Relaxed structures: Si0.15625Ge0.84375/Ge on Si0.53125Ge0.46875(001)

Each layer is strained to the substrate's lattice, and an alloy is one quasirandom cell.

Bulk Si0.15625Ge0.84375, strained in its (001) plane (27 Ge and 5 Si atoms), relaxed in r2SCAN+rVV10:
32
Lattice="7.8263 0 0 0 7.8263 0 0 0 11.3391" pbc="T T T"
Ge 3.917 0.004 0.716
Si 7.821 0.008 0.722
Ge 3.918 3.909 0.716
Ge 7.82 3.905 0.72
Ge 1.928 0.006 2.116
Ge 5.897 0.032 2.139
Ge 1.955 3.908 2.138
Ge 5.87 3.881 2.164
Ge 1.943 5.874 3.549
Ge 5.883 5.875 3.549
Ge 1.971 1.952 3.573
Si 5.857 1.951 3.572
Si 3.939 1.952 4.932
Ge 7.799 1.957 4.983
Ge 3.913 5.874 4.954
Ge 7.825 5.87 5.008
Ge 3.918 0.031 6.349
Ge 3.918 3.882 6.349
Si 7.823 0.005 6.372
Si 7.823 3.908 6.372
Ge 1.934 0.008 7.76
Ge 5.894 0.003 7.766
Ge 1.93 3.906 7.766
Ge 5.898 3.91 7.773
Ge 1.944 1.953 9.206
Ge 5.882 1.952 9.206
Ge 1.948 5.874 9.201
Ge 5.879 5.874 9.201
Ge 3.913 1.956 10.618
Ge 3.917 5.87 10.623
Ge 0 1.928 10.653
Ge 7.822 5.897 10.66

A superlattice of the two layers (88 Ge and 8 Si atoms), relaxed in r2SCAN:
96
Lattice="7.8263 0 0 0 7.8263 0 0 0 34.2215" pbc="T T T"
Ge 3.918 0.005 0.716
Si 7.82 0.012 0.71
Ge 3.919 3.908 0.715
Ge 7.819 3.902 0.712
Ge 1.924 0.007 2.109
Ge 5.901 0.034 2.133
Ge 1.953 3.907 2.134
Ge 5.872 3.88 2.159
Ge 1.941 5.875 3.543
Ge 5.884 5.876 3.544
Ge 1.97 1.951 3.568
Si 5.858 1.951 3.569
Si 3.939 1.953 4.928
Ge 3.913 5.874 4.948
Ge 7.799 1.957 4.982
Ge 7.825 5.87 5.004
Ge 3.918 0.031 6.345
Ge 3.918 3.882 6.346
Si 7.823 0.005 6.369
Si 7.823 3.908 6.369
Ge 1.933 0.008 7.758
Ge 5.894 0.004 7.764
Ge 1.929 3.906 7.764
Ge 5.898 3.91 7.77
Ge 1.943 1.953 9.204
Ge 5.883 1.953 9.203
Ge 1.947 5.874 9.198
Ge 5.879 5.874 9.198
Ge 3.913 1.956 10.614
Ge 3.918 5.87 10.619
Ge 0 1.929 10.653
Ge 7.822 5.897 10.659
Ge 3.917 0.004 12.049
Ge 3.918 3.909 12.05
Si 7.821 0.008 12.061
Ge 7.821 3.905 12.062
Ge 1.932 0.007 13.451
Ge 5.893 0.033 13.475
Ge 1.96 3.907 13.477
Ge 5.866 3.881 13.5
Ge 1.982 1.95 14.91
Si 5.845 1.951 14.909
Ge 1.952 5.876 14.884
Ge 5.874 5.876 14.884
Si 3.94 1.949 16.286
Ge 7.799 1.956 16.295
Ge 3.914 5.877 16.306
Ge 7.825 5.87 16.321
Ge 3.918 0.03 17.713
Ge 7.822 0.007 17.741
Ge 3.918 3.883 17.702
Ge 7.822 3.906 17.739
Ge 1.965 0.011 19.158
Ge 5.862 0.005 19.167
Ge 1.967 3.902 19.154
Ge 5.86 3.908 19.163
Ge 1.959 1.957 20.602
Ge 5.868 1.957 20.603
Ge 1.962 5.869 20.584
Ge 5.865 5.869 20.594
Ge 0 1.957 22.033
Ge 3.913 1.957 22.037
Ge 0.002 5.869 22.023
Ge 3.912 5.869 22.031
Ge 0.001 3.915 23.464
Ge 3.912 3.914 23.468
Ge 0.001 7.824 23.464
Ge 3.912 7.825 23.467
Ge 1.956 -0.001 24.901
Ge 1.956 3.913 24.9
Ge 5.87 3.914 24.899
Ge 5.87 7.825 24.9
Ge 1.957 1.957 26.334
Ge 5.87 1.957 26.335
Ge 1.957 5.869 26.335
Ge 5.869 5.869 26.335
Ge 0.001 1.957 27.77
Ge 3.912 1.958 27.772
Ge 0 5.869 27.769
Ge 3.913 5.868 27.77
Ge 0 3.914 29.206
Ge 3.912 3.914 29.212
Ge 0 7.825 29.203
Ge 3.912 7.825 29.205
Ge 1.952 3.916 30.648
Ge 5.873 3.914 30.645
Ge 1.956 7.823 30.641
Ge 5.87 7.825 30.637
Ge 1.952 1.952 32.075
Ge 5.873 1.952 32.073
Ge 1.95 5.874 32.089
Ge 5.875 5.874 32.079
Ge 7.825 1.93 33.515
Ge 3.914 1.955 33.5
Ge 3.919 5.871 33.51
Ge 7.819 5.896 33.536
